Relaxed structures from a DFT study of SiClF2 adsorbed on Si-terminated C54-TiSi2(111)

They can include metastable forms and reference structures, such as a clean host or a free molecule. Learned potentials proposed many of the starting structures, and made any amorphous part.

A slab (ClF2Si49Ti24), relaxed in rev-vdW-DF2 with the first 30 atoms held:
76
Lattice="11.8869 0 0 -3.2621 11.4608 0 0 0 22.5" pbc="T T F"
Si 0.07 2.651 6
Si 6.014 2.651 6
Si 2.945 6.471 6
Si 8.889 6.471 6
Si -0.123 10.292 6
Si 5.82 10.292 6
Si 3.042 1.896 6.934
Si 8.986 1.896 6.934
Si -0.026 5.716 6.934
Si 5.917 5.716 6.934
Si 2.849 9.536 6.934
Si 8.792 9.536 6.934
Ti 5.072 0.384 7.256
Ti 11.016 0.384 7.256
Ti 2.004 4.204 7.256
Ti 7.947 4.204 7.256
Ti -1.065 8.024 7.256
Ti 4.879 8.024 7.256
Ti -0.968 3.448 8.19
Ti 4.975 3.448 8.19
Ti 1.907 7.269 8.19
Ti 7.85 7.269 8.19
Ti -1.162 11.089 8.19
Ti 4.782 11.089 8.19
Si 1.062 1.936 8.512
Si 7.005 1.936 8.512
Si 3.937 5.757 8.512
Si 9.88 5.757 8.512
Si 0.868 9.577 8.512
Si 6.812 9.577 8.512
Si 3.982 1.225 9.444
Si 9.941 1.215 9.454
Si 0.924 5.033 9.458
Si 6.87 5.031 9.459
Si -2.149 8.846 9.456
Si 3.804 8.852 9.459
Si 2.919 3.462 9.735
Si 8.865 3.455 9.735
Si -0.155 7.271 9.732
Si 5.798 7.276 9.738
Si 2.713 11.097 9.731
Si 8.674 11.097 9.736
Si -0.053 2.704 10.539
Si 5.896 2.698 10.531
Si 2.828 6.511 10.54
Si 8.76 6.517 10.542
Si -0.248 10.348 10.528
Si 5.719 10.349 10.527
Ti 1.987 1.183 11.133
Ti 7.946 1.183 11.119
Ti -1.079 5.006 11.126
Ti 4.865 4.999 11.133
Ti 1.789 8.809 11.1
Ti 7.742 8.826 11.139
Ti 10.866 0.457 11.893
Ti 1.852 4.274 11.9
Ti 7.804 4.271 11.896
Ti -1.216 8.092 11.899
Ti 4.74 8.09 11.901
Ti 4.942 0.434 11.958
Si 3.797 2.756 12.243
Si 3.599 10.376 12.234
Si 9.746 2.753 12.276
Si 0.735 6.576 12.261
Si 6.684 6.566 12.265
Si -2.329 10.399 12.264
Si 0.198 2.611 12.899
Si 6.134 2.621 12.887
Si 9.021 6.431 12.903
Si 3.062 6.458 12.902
Si -0.005 10.249 12.875
Si 5.927 10.263 12.889
Si 2.171 11.458 14.503
F 6.836 0.545 15.118
F 2.133 9.945 15.095
Cl 4.019 1.007 15.691

A slab (ClF2Si49Ti24), relaxed in rev-vdW-DF2 with the first 30 atoms held:
76
Lattice="11.8869 0 0 -3.2621 11.4608 0 0 0 22.5" pbc="T T F"
Si 0.07 2.651 6
Si 6.014 2.651 6
Si 2.945 6.471 6
Si 8.889 6.471 6
Si -0.123 10.292 6
Si 5.82 10.292 6
Si 3.042 1.896 6.934
Si 8.986 1.896 6.934
Si -0.026 5.716 6.934
Si 5.917 5.716 6.934
Si 2.849 9.536 6.934
Si 8.792 9.536 6.934
Ti 5.072 0.384 7.256
Ti 11.016 0.384 7.256
Ti 2.004 4.204 7.256
Ti 7.947 4.204 7.256
Ti -1.065 8.024 7.256
Ti 4.879 8.024 7.256
Ti -0.968 3.448 8.19
Ti 4.975 3.448 8.19
Ti 1.907 7.269 8.19
Ti 7.85 7.269 8.19
Ti -1.162 11.089 8.19
Ti 4.782 11.089 8.19
Si 1.062 1.936 8.512
Si 7.005 1.936 8.512
Si 3.937 5.757 8.512
Si 9.88 5.757 8.512
Si 0.868 9.577 8.512
Si 6.812 9.577 8.512
Si -2.156 8.866 9.442
Si 3.996 1.21 9.459
Si 9.936 1.212 9.457
Si 0.93 5.031 9.459
Si 6.864 5.025 9.456
Si 3.804 8.854 9.455
Si 2.925 3.455 9.738
Si 8.857 3.45 9.73
Si -0.162 7.275 9.73
Si 5.8 7.276 9.734
Si 2.728 11.094 9.735
Si 8.668 11.103 9.734
Si -0.046 2.69 10.54
Si 5.885 2.697 10.542
Si 2.844 6.527 10.525
Si 8.765 6.535 10.535
Si -0.242 10.335 10.532
Si 5.696 10.345 10.538
Ti 1.991 1.177 11.134
Ti 7.933 1.186 11.127
Ti -1.086 4.989 11.097
Ti 4.869 5.007 11.142
Ti 1.809 8.821 11.121
Ti 7.735 8.828 11.128
Ti 4.929 0.449 11.897
Ti 10.864 0.454 11.9
Ti 1.867 4.269 11.9
Ti 7.799 4.269 11.899
Ti 4.736 8.094 11.894
Ti -1.2 8.074 11.952
Si 0.718 6.553 12.242
Si -2.341 10.394 12.242
Si 3.811 2.745 12.265
Si 9.751 2.755 12.258
Si 6.702 6.58 12.259
Si 3.611 10.391 12.274
Si 0.19 2.636 12.901
Si 6.147 2.609 12.903
Si 3.047 6.448 12.887
Si 9.037 6.399 12.89
Si -0.001 10.258 12.886
Si 5.948 10.251 12.897
Si -0.743 7.651 14.499
F 0.672 8.154 15.126
Cl -0.894 5.716 15.346
F -1.81 8.503 15.373

A slab (ClF2Si49Ti24), relaxed in rev-vdW-DF2 with the first 30 atoms held:
76
Lattice="11.8869 0 0 -3.2621 11.4608 0 0 0 22.5" pbc="T T F"
Si 0.07 2.651 6
Si 6.014 2.651 6
Si 2.945 6.471 6
Si 8.889 6.471 6
Si -0.123 10.292 6
Si 5.82 10.292 6
Si 3.042 1.896 6.934
Si 8.986 1.896 6.934
Si -0.026 5.716 6.934
Si 5.917 5.716 6.934
Si 2.849 9.536 6.934
Si 8.792 9.536 6.934
Ti 5.072 0.384 7.256
Ti 11.016 0.384 7.256
Ti 2.004 4.204 7.256
Ti 7.947 4.204 7.256
Ti -1.065 8.024 7.256
Ti 4.879 8.024 7.256
Ti -0.968 3.448 8.19
Ti 4.975 3.448 8.19
Ti 1.907 7.269 8.19
Ti 7.85 7.269 8.19
Ti -1.162 11.089 8.19
Ti 4.782 11.089 8.19
Si 1.062 1.936 8.512
Si 7.005 1.936 8.512
Si 3.937 5.757 8.512
Si 9.88 5.757 8.512
Si 0.868 9.577 8.512
Si 6.812 9.577 8.512
Si 9.926 1.225 9.443
Si 3.999 1.214 9.454
Si 0.927 5.032 9.458
Si 6.868 5.032 9.459
Si 3.795 8.845 9.456
Si -2.14 8.852 9.458
Si 2.921 3.454 9.735
Si 8.862 3.462 9.733
Si -0.146 7.277 9.738
Si 5.789 7.271 9.732
Si 2.732 11.096 9.735
Si 8.658 11.096 9.731
Si -0.051 2.701 10.538
Si 5.89 2.703 10.538
Si 2.816 6.516 10.542
Si 8.771 6.513 10.54
Si -0.225 10.347 10.527
Si 5.698 10.35 10.529
Ti 2.001 1.183 11.117
Ti 7.931 1.185 11.135
Ti -1.079 5.002 11.129
Ti 4.865 5.005 11.127
Ti 1.799 8.825 11.139
Ti 7.734 8.81 11.101
Ti 4.925 0.455 11.892
Ti 1.856 4.267 11.897
Ti 7.803 4.271 11.901
Ti -1.203 8.091 11.901
Ti 4.729 8.089 11.901
Ti 10.886 0.433 11.954
Si 9.76 2.757 12.238
Si -2.343 10.376 12.238
Si 3.801 2.751 12.276
Si 0.742 6.565 12.265
Si 6.683 6.573 12.258
Si 3.618 10.397 12.262
Si 0.222 2.585 12.903
Si 6.139 2.613 12.897
Si 3.077 6.426 12.903
Si 9.01 6.455 12.902
Si 5.944 10.241 12.874
Si -0.017 10.268 12.89
Si 11.337 0.035 14.501
F 8.126 9.992 15.113
F 10.179 0.748 15.384
Cl 1.188 0.885 15.388

A slab (ClF2Si49Ti24), relaxed in rev-vdW-DF2 with the first 30 atoms held:
76
Lattice="11.8869 0 0 -3.2621 11.4608 0 0 0 22.5" pbc="T T F"
Si 0.07 2.651 6
Si 6.014 2.651 6
Si 2.945 6.471 6
Si 8.889 6.471 6
Si -0.123 10.292 6
Si 5.82 10.292 6
Si 3.042 1.896 6.934
Si 8.986 1.896 6.934
Si -0.026 5.716 6.934
Si 5.917 5.716 6.934
Si 2.849 9.536 6.934
Si 8.792 9.536 6.934
Ti 5.072 0.384 7.256
Ti 11.016 0.384 7.256
Ti 2.004 4.204 7.256
Ti 7.947 4.204 7.256
Ti -1.065 8.024 7.256
Ti 4.879 8.024 7.256
Ti -0.968 3.448 8.19
Ti 4.975 3.448 8.19
Ti 1.907 7.269 8.19
Ti 7.85 7.269 8.19
Ti -1.162 11.089 8.19
Ti 4.782 11.089 8.19
Si 1.062 1.936 8.512
Si 7.005 1.936 8.512
Si 3.937 5.757 8.512
Si 9.88 5.757 8.512
Si 0.868 9.577 8.512
Si 6.812 9.577 8.512
Si 3.982 1.225 9.443
Si 9.942 1.214 9.454
Si 0.925 5.032 9.459
Si 6.87 5.032 9.458
Si -2.149 8.845 9.456
Si 3.804 8.852 9.458
Si 2.918 3.462 9.733
Si 8.865 3.454 9.735
Si -0.155 7.271 9.732
Si 5.798 7.277 9.738
Si 2.715 11.096 9.731
Si 8.675 11.096 9.735
Si -0.053 2.703 10.538
Si 5.892 2.701 10.537
Si 2.828 6.513 10.54
Si 8.76 6.516 10.542
Si -0.246 10.35 10.529
Si 5.718 10.347 10.527
Ti 1.988 1.185 11.135
Ti 7.945 1.183 11.117
Ti -1.079 5.005 11.127
Ti 4.864 5.002 11.129
Ti 1.79 8.81 11.101
Ti 7.743 8.825 11.139
Ti 10.868 0.456 11.892
Ti 1.858 4.271 11.901
Ti 7.799 4.268 11.897
Ti -1.215 8.089 11.9
Ti 4.74 8.09 11.901
Ti 4.942 0.433 11.955
Si 3.816 2.757 12.238
Si 3.6 10.376 12.239
Si 9.744 2.751 12.276
Si 0.739 6.573 12.258
Si 6.684 6.565 12.265
Si -2.327 10.397 12.262
Si 0.195 2.613 12.897
Si 6.164 2.587 12.902
Si 9.02 6.426 12.903
Si 3.067 6.455 12.902
Si -0.001 10.242 12.874
Si 5.927 10.268 12.89
Si 5.396 0.034 14.503
F 2.179 9.99 15.115
F 4.239 0.749 15.385
Cl 7.137 0.876 15.389

A slab (ClF2Si49Ti24), relaxed in rev-vdW-DF2 with the first 30 atoms held:
76
Lattice="11.8869 0 0 -3.2621 11.4608 0 0 0 22.5" pbc="T T F"
Si 0.07 2.651 6
Si 6.014 2.651 6
Si 2.945 6.471 6
Si 8.889 6.471 6
Si -0.123 10.292 6
Si 5.82 10.292 6
Si 3.042 1.896 6.934
Si 8.986 1.896 6.934
Si -0.026 5.716 6.934
Si 5.917 5.716 6.934
Si 2.849 9.536 6.934
Si 8.792 9.536 6.934
Ti 5.072 0.384 7.256
Ti 11.016 0.384 7.256
Ti 2.004 4.204 7.256
Ti 7.947 4.204 7.256
Ti -1.065 8.024 7.256
Ti 4.879 8.024 7.256
Ti -0.968 3.448 8.19
Ti 4.975 3.448 8.19
Ti 1.907 7.269 8.19
Ti 7.85 7.269 8.19
Ti -1.162 11.089 8.19
Ti 4.782 11.089 8.19
Si 1.062 1.936 8.512
Si 7.005 1.936 8.512
Si 3.937 5.757 8.512
Si 9.88 5.757 8.512
Si 0.868 9.577 8.512
Si 6.812 9.577 8.512
Si 9.926 1.227 9.447
Si 3.993 1.215 9.462
Si 0.929 5.029 9.46
Si 6.867 5.035 9.455
Si -2.141 8.851 9.469
Si 3.797 8.852 9.457
Si 2.923 3.458 9.738
Si 8.859 3.464 9.736
Si -0.146 7.274 9.735
Si 5.789 7.274 9.729
Si 2.733 11.101 9.734
Si 8.634 11.103 9.737
Si -0.054 2.69 10.526
Si 5.898 2.707 10.54
Si 2.822 6.524 10.54
Si 8.77 6.523 10.539
Si -0.219 10.344 10.483
Si 5.703 10.353 10.527
Ti 7.94 1.188 11.131
Ti -1.079 5.001 11.132
Ti 4.867 5.009 11.127
Ti 1.791 8.827 11.14
Ti 7.737 8.826 11.115
Ti 1.991 1.16 11.17
Ti 4.941 0.478 11.882
Ti 10.841 0.466 11.921
Ti 1.869 4.282 11.893
Ti 7.789 4.285 11.897
Ti -1.205 8.097 11.895
Ti 4.721 8.092 11.891
Si 3.796 2.754 12.272
Si 9.73 2.768 12.275
Si 0.73 6.567 12.254
Si 6.678 6.587 12.26
Si 3.595 10.398 12.269
Si -2.417 10.344 12.49
Si -0.024 10.301 12.817
Si 6.138 2.63 12.901
Si 0.175 2.663 12.875
Si 3.065 6.438 12.903
Si 9.006 6.461 12.9
Si 5.919 10.232 12.878
Si -2.96 10.76 14.773
F 11.084 0.425 15.118
F 8.36 9.419 15.449
Cl -1.306 11.331 15.878
